Relaxed structures from a DFT study of Ta(CO)3 adsorbed on Si-terminated TaSi2(10-12)

They can include metastable forms and reference structures, such as a clean host or a free molecule. Learned potentials proposed many of the starting structures, and made any amorphous part.

A slab (C3O3Si60Ta28), relaxed in rev-vdW-DF2 with the first 45 atoms held:
94
Lattice="14.3049 0 0 -4.6427 10.6756 0 0 0 25" pbc="T T F"
Si 10.787 1.638 6
Si 6.519 2.264 6.038
Si -0.298 5.197 6
Si 9.74 5.822 6.038
Si 2.923 8.755 6
Si -1.344 9.381 6.038
Si 13.721 0.529 6.488
Si 2.636 4.087 6.488
Si 5.857 7.646 6.488
Ta 8.317 0.564 6.88
Si 4.068 1.101 6.86
Ta 11.538 4.123 6.88
Si 7.289 4.66 6.86
Ta 0.454 7.681 6.88
Si 10.509 8.218 6.86
Ta 0.257 3.004 7.31
Ta 3.478 6.563 7.31
Ta 6.698 10.121 7.31
Ta 1.67 0.107 7.74
Ta 4.891 3.665 7.74
Ta 8.112 7.224 7.74
Si 9.069 3.049 7.759
Si -2.015 6.607 7.759
Si 1.205 10.166 7.759
Si 12.182 1.921 8.132
Si 1.098 5.48 8.132
Si 4.319 9.038 8.132
Si 6.761 2.045 8.581
Si 2.493 2.671 8.62
Si 9.981 5.604 8.581
Si 5.714 6.229 8.62
Si -1.103 9.162 8.581
Si 8.935 9.788 8.62
Si 9.695 0.936 9.069
Si -1.389 4.494 9.069
Si 1.831 8.053 9.069
Si 0.042 1.508 9.442
Si 3.263 5.067 9.442
Si 6.483 8.625 9.442
Ta 4.291 0.971 9.461
Ta 7.512 4.53 9.461
Ta 10.733 8.088 9.461
Ta 10.536 3.411 9.891
Ta -0.548 6.97 9.891
Ta 2.672 10.528 9.891
Ta 11.944 0.529 10.316
Si 5.051 3.436 10.309
Ta 0.868 4.055 10.298
Si 8.259 6.996 10.305
Ta 4.082 7.631 10.312
Si -2.814 10.555 10.309
Si 8.181 2.325 10.704
Si 11.379 5.879 10.71
Si 0.323 9.442 10.706
Si 1.701 6.621 11.148
Si 2.716 2.439 11.226
Si 12.78 3.07 11.167
Si 4.913 10.199 11.172
Si 5.924 6.012 11.258
Si 9.132 9.583 11.257
Si 5.643 1.351 11.72
Si 8.869 4.912 11.713
Si -2.207 8.47 11.707
Ta 0.307 1.417 12.024
Ta 3.515 4.95 12.008
Si -0.732 5.438 12.013
Ta 6.726 8.522 12.035
Si 10.393 1.933 12.229
Si 2.519 9.049 12.214
Ta 3.319 0.22 12.393
Ta 6.544 3.783 12.391
Ta 9.741 7.36 12.393
Ta 7.904 0.916 12.843
Ta 0.044 8.001 12.835
Si 12.216 0.306 12.949
Si 1.165 3.878 12.948
Ta 11.148 4.478 12.857
Si 4.336 7.443 12.943
Si 4.11 2.674 13.23
Si 7.375 6.221 13.244
Si -3.697 9.793 13.225
Si 12.936 2.774 13.594
Si 8.865 3.325 13.638
Si 1.93 6.356 13.575
Si 4.968 9.851 13.587
Si 0.989 10.422 13.633
Si -2.398 6.933 13.688
Ta -0.436 5.421 14.614
C 0.83 4.176 15.726
C 0.128 6.942 15.938
C -1.898 4.862 16.025
O 1.536 3.498 16.346
O 0.423 7.747 16.715
O 11.634 4.581 16.835

A slab (C3O3Si60Ta28), relaxed in rev-vdW-DF2 with the first 45 atoms held:
94
Lattice="14.3049 0 0 -4.6427 10.6756 0 0 0 25" pbc="T T F"
Si 10.787 1.638 6
Si 6.519 2.264 6.038
Si -0.298 5.197 6
Si 9.74 5.822 6.038
Si 2.923 8.755 6
Si -1.344 9.381 6.038
Si 13.721 0.529 6.488
Si 2.636 4.087 6.488
Si 5.857 7.646 6.488
Ta 8.317 0.564 6.88
Si 4.068 1.101 6.86
Ta 11.538 4.123 6.88
Si 7.289 4.66 6.86
Ta 0.454 7.681 6.88
Si 10.509 8.218 6.86
Ta 0.257 3.004 7.31
Ta 3.478 6.563 7.31
Ta 6.698 10.121 7.31
Ta 1.67 0.107 7.74
Ta 4.891 3.665 7.74
Ta 8.112 7.224 7.74
Si 9.069 3.049 7.759
Si -2.015 6.607 7.759
Si 1.205 10.166 7.759
Si 12.182 1.921 8.132
Si 1.098 5.48 8.132
Si 4.319 9.038 8.132
Si 6.761 2.045 8.581
Si 2.493 2.671 8.62
Si 9.981 5.604 8.581
Si 5.714 6.229 8.62
Si -1.103 9.162 8.581
Si 8.935 9.788 8.62
Si 9.695 0.936 9.069
Si -1.389 4.494 9.069
Si 1.831 8.053 9.069
Si 0.042 1.508 9.442
Si 3.263 5.067 9.442
Si 6.483 8.625 9.442
Ta 4.291 0.971 9.461
Ta 7.512 4.53 9.461
Ta 10.733 8.088 9.461
Ta 10.536 3.411 9.891
Ta -0.548 6.97 9.891
Ta 2.672 10.528 9.891
Ta 11.952 0.497 10.3
Si 5.038 3.438 10.304
Ta 0.861 4.073 10.312
Si 8.27 6.997 10.309
Ta 4.081 7.646 10.316
Si -2.813 10.553 10.308
Si 8.158 2.32 10.711
Si 11.407 5.885 10.705
Si 0.318 9.442 10.704
Si 12.786 3.063 11.146
Si 1.692 6.64 11.17
Si 9.157 9.557 11.227
Si 4.916 10.188 11.168
Si 2.703 2.454 11.258
Si 5.911 6.025 11.256
Si 5.649 1.354 11.713
Si 8.876 4.912 11.705
Si -2.221 8.468 11.719
Ta 0.294 1.391 12.006
Si 10.352 1.88 12.013
Ta 3.504 4.963 12.035
Ta 6.747 8.535 12.025
Si -0.703 5.492 12.215
Si 2.53 9.051 12.229
Ta 3.323 0.225 12.39
Ta 6.519 3.803 12.392
Ta 9.759 7.337 12.394
Ta 11.128 4.445 12.834
Ta 0.04 8.034 12.844
Ta 7.928 0.919 12.86
Si 1.112 3.889 12.943
Si 4.353 7.424 12.948
Si 12.248 0.325 12.952
Si 4.155 2.662 13.244
Si 7.386 6.235 13.225
Si -3.752 9.791 13.23
Si 13.029 2.808 13.571
Si 1.756 6.303 13.587
Si -2.232 6.867 13.632
Si 5.074 9.895 13.597
Si 1.001 10.442 13.639
Si 8.679 3.376 13.687
Ta 10.662 1.901 14.613
C 11.947 0.691 15.745
C 11.196 3.457 15.906
C 9.203 1.344 16.029
O 12.664 0.037 16.376
O 11.473 4.282 16.668
O 8.43 1.072 16.841

A slab (C3O3Si60Ta28), relaxed in rev-vdW-DF2 with the first 45 atoms held:
94
Lattice="14.3049 0 0 -4.6427 10.6756 0 0 0 25" pbc="T T F"
Si 10.787 1.638 6
Si 6.519 2.264 6.038
Si -0.298 5.197 6
Si 9.74 5.822 6.038
Si 2.923 8.755 6
Si -1.344 9.381 6.038
Si 13.721 0.529 6.488
Si 2.636 4.087 6.488
Si 5.857 7.646 6.488
Ta 8.317 0.564 6.88
Si 4.068 1.101 6.86
Ta 11.538 4.123 6.88
Si 7.289 4.66 6.86
Ta 0.454 7.681 6.88
Si 10.509 8.218 6.86
Ta 0.257 3.004 7.31
Ta 3.478 6.563 7.31
Ta 6.698 10.121 7.31
Ta 1.67 0.107 7.74
Ta 4.891 3.665 7.74
Ta 8.112 7.224 7.74
Si 9.069 3.049 7.759
Si -2.015 6.607 7.759
Si 1.205 10.166 7.759
Si 12.182 1.921 8.132
Si 1.098 5.48 8.132
Si 4.319 9.038 8.132
Si 6.761 2.045 8.581
Si 2.493 2.671 8.62
Si 9.981 5.604 8.581
Si 5.714 6.229 8.62
Si -1.103 9.162 8.581
Si 8.935 9.788 8.62
Si 9.695 0.936 9.069
Si -1.389 4.494 9.069
Si 1.831 8.053 9.069
Si 0.042 1.508 9.442
Si 3.263 5.067 9.442
Si 6.483 8.625 9.442
Ta 4.291 0.971 9.461
Ta 7.512 4.53 9.461
Ta 10.733 8.088 9.461
Ta 10.536 3.411 9.891
Ta -0.548 6.97 9.891
Ta 2.672 10.528 9.891
Ta 11.946 0.501 10.311
Si 5.032 3.435 10.298
Ta 0.858 4.073 10.31
Si 8.264 7.018 10.305
Si -2.819 10.551 10.305
Ta 4.085 7.652 10.379
Si 8.151 2.327 10.741
Si 11.4 5.9 10.71
Si 0.302 9.448 10.702
Si 12.795 3.066 11.142
Si 5.977 6.008 11.147
Si 2.703 2.453 11.24
Si 1.704 6.652 11.199
Si 9.165 9.568 11.226
Si 4.923 10.219 11.186
Si 8.902 4.928 11.65
Si 5.672 1.366 11.736
Si -2.23 8.477 11.726
Ta 0.3 1.385 12.001
Si 10.352 1.878 12.017
Ta 3.5 4.957 12.039
Ta 6.765 8.528 12.006
Si -0.698 5.483 12.208
Si 2.481 9.038 12.154
Ta 3.326 0.231 12.378
Ta 6.499 3.822 12.389
Ta 9.745 7.349 12.398
Ta 11.125 4.443 12.835
Si 1.094 3.852 12.949
Ta 0.031 8.023 12.851
Si 12.238 0.323 12.98
Ta 7.989 0.903 12.993
Si 4.693 7.044 13.101
Si 4.124 2.655 13.237
Si 7.289 6.258 13.248
Si -3.769 9.793 13.247
Si 4.659 9.376 13.466
Si 13.032 2.751 13.566
Si 1.646 6.203 13.599
Si -2.249 6.873 13.619
Si 0.96 10.397 13.587
Si 8.649 3.566 13.676
Ta 10.724 2.114 14.593
C 8.575 1.109 14.948
C 11.963 0.808 15.675
C 11.424 3.618 15.862
O 9.048 1.337 16.041
O 12.648 0.12 16.308
O 11.794 4.431 16.599

A slab (C3O3Si60Ta28), relaxed in rev-vdW-DF2 with the first 45 atoms held:
94
Lattice="14.3049 0 0 -4.6427 10.6756 0 0 0 25" pbc="T T F"
Si 10.787 1.638 6
Si 6.519 2.264 6.038
Si -0.298 5.197 6
Si 9.74 5.822 6.038
Si 2.923 8.755 6
Si -1.344 9.381 6.038
Si 13.721 0.529 6.488
Si 2.636 4.087 6.488
Si 5.857 7.646 6.488
Ta 8.317 0.564 6.88
Si 4.068 1.101 6.86
Ta 11.538 4.123 6.88
Si 7.289 4.66 6.86
Ta 0.454 7.681 6.88
Si 10.509 8.218 6.86
Ta 0.257 3.004 7.31
Ta 3.478 6.563 7.31
Ta 6.698 10.121 7.31
Ta 1.67 0.107 7.74
Ta 4.891 3.665 7.74
Ta 8.112 7.224 7.74
Si 9.069 3.049 7.759
Si -2.015 6.607 7.759
Si 1.205 10.166 7.759
Si 12.182 1.921 8.132
Si 1.098 5.48 8.132
Si 4.319 9.038 8.132
Si 6.761 2.045 8.581
Si 2.493 2.671 8.62
Si 9.981 5.604 8.581
Si 5.714 6.229 8.62
Si -1.103 9.162 8.581
Si 8.935 9.788 8.62
Si 9.695 0.936 9.069
Si -1.389 4.494 9.069
Si 1.831 8.053 9.069
Si 0.042 1.508 9.442
Si 3.263 5.067 9.442
Si 6.483 8.625 9.442
Ta 4.291 0.971 9.461
Ta 7.512 4.53 9.461
Ta 10.733 8.088 9.461
Ta 10.536 3.411 9.891
Ta -0.548 6.97 9.891
Ta 2.672 10.528 9.891
Ta 11.937 0.507 10.284
Si 5.061 3.449 10.314
Ta 0.867 4.059 10.33
Si 8.277 7.003 10.318
Ta 4.088 7.626 10.3
Si -2.823 10.563 10.321
Si 8.169 2.324 10.696
Si 11.403 5.883 10.713
Si 0.317 9.442 10.698
Si 2.74 2.452 11.192
Si 12.77 3.095 11.208
Si 1.688 6.633 11.169
Si 4.909 10.19 11.161
Si 5.938 6.02 11.257
Si 9.145 9.597 11.296
Si 8.873 4.923 11.729
Si -2.228 8.495 11.741
Si 5.606 1.374 11.779
Ta 0.267 1.405 11.964
Ta 3.529 4.99 12.004
Ta 6.73 8.529 12.028
Si 10.364 1.931 12.167
Si -0.674 5.471 12.226
Si 2.543 9.04 12.185
Ta 3.317 0.224 12.411
Ta 6.539 3.789 12.412
Ta 9.761 7.355 12.41
Ta 7.902 0.914 12.832
Ta 0.056 8.02 12.832
Si 12.137 0.306 12.909
Ta 11.153 4.456 12.858
Si 4.34 7.395 12.942
Si 1.251 3.832 12.981
Si 3.965 2.717 13.315
Si 7.362 6.23 13.252
Si -3.72 9.836 13.34
Si 8.871 3.309 13.62
Si 1.755 6.258 13.579
Si -2.209 6.861 13.627
Si 4.896 9.765 13.567
Si 1.033 10.374 13.612
Si 12.838 2.579 13.654
Ta 1.6 1.601 14.465
C 2.834 0.338 15.615
C 2.051 3.256 15.683
C 0.161 0.976 15.876
O -1.179 10.373 16.343
O 2.301 4.148 16.377
O 13.709 0.613 16.669

A slab (C3O3Si60Ta28), relaxed in rev-vdW-DF2 with the first 45 atoms held:
94
Lattice="14.3049 0 0 -4.6427 10.6756 0 0 0 25" pbc="T T F"
Si 10.787 1.638 6
Si 6.519 2.264 6.038
Si -0.298 5.197 6
Si 9.74 5.822 6.038
Si 2.923 8.755 6
Si -1.344 9.381 6.038
Si 13.721 0.529 6.488
Si 2.636 4.087 6.488
Si 5.857 7.646 6.488
Ta 8.317 0.564 6.88
Si 4.068 1.101 6.86
Ta 11.538 4.123 6.88
Si 7.289 4.66 6.86
Ta 0.454 7.681 6.88
Si 10.509 8.218 6.86
Ta 0.257 3.004 7.31
Ta 3.478 6.563 7.31
Ta 6.698 10.121 7.31
Ta 1.67 0.107 7.74
Ta 4.891 3.665 7.74
Ta 8.112 7.224 7.74
Si 9.069 3.049 7.759
Si -2.015 6.607 7.759
Si 1.205 10.166 7.759
Si 12.182 1.921 8.132
Si 1.098 5.48 8.132
Si 4.319 9.038 8.132
Si 6.761 2.045 8.581
Si 2.493 2.671 8.62
Si 9.981 5.604 8.581
Si 5.714 6.229 8.62
Si -1.103 9.162 8.581
Si 8.935 9.788 8.62
Si 9.695 0.936 9.069
Si -1.389 4.494 9.069
Si 1.831 8.053 9.069
Si 0.042 1.508 9.442
Si 3.263 5.067 9.442
Si 6.483 8.625 9.442
Ta 4.291 0.971 9.461
Ta 7.512 4.53 9.461
Ta 10.733 8.088 9.461
Ta 10.536 3.411 9.891
Ta -0.548 6.97 9.891
Ta 2.672 10.528 9.891
Ta 11.943 0.522 10.307
Si 5.042 3.436 10.304
Ta 0.86 4.057 10.315
Si 8.262 6.997 10.302
Ta 4.084 7.628 10.304
Si -2.82 10.568 10.305
Si 8.178 2.33 10.702
Si 0.327 9.457 10.693
Si 11.37 5.877 10.755
Si 2.709 2.448 11.241
Si 12.767 3.079 11.203
Si 1.707 6.625 11.154
Si 9.151 9.582 11.232
Si 4.917 10.19 11.167
Si 5.923 6.012 11.252
Si 5.64 1.357 11.724
Si 8.901 4.92 11.726
Si -2.193 8.494 11.657
Ta 0.301 1.409 12.012
Ta 3.516 4.95 12.011
Si -0.74 5.438 12.005
Ta 6.725 8.517 12.031
Si 10.43 1.903 12.212
Si 2.522 9.04 12.201
Ta 3.321 0.228 12.394
Ta 6.546 3.788 12.37
Ta 9.742 7.377 12.398
Ta 7.903 0.891 12.838
Ta 0.048 8.025 12.812
Si 12.243 0.198 12.947
Si 4.327 7.432 12.938
Si 1.127 3.903 12.991
Ta 11.185 4.472 13.009
Si 4.11 2.676 13.238
Si 7.385 6.221 13.233
Si -3.695 9.801 13.223
Si 8.817 3.242 13.541
Si 12.819 2.532 13.607
Si 1.979 6.399 13.591
Si 4.939 9.812 13.582
Si 0.994 10.424 13.625
Si -2.398 7.135 13.696
Ta -0.443 5.655 14.592
C 12.019 5.071 15.218
O 10.881 4.688 15.375
C 0.636 4.311 15.812
C 0.005 7.162 15.988
O 1.21 3.575 16.495
O 0.228 7.978 16.773
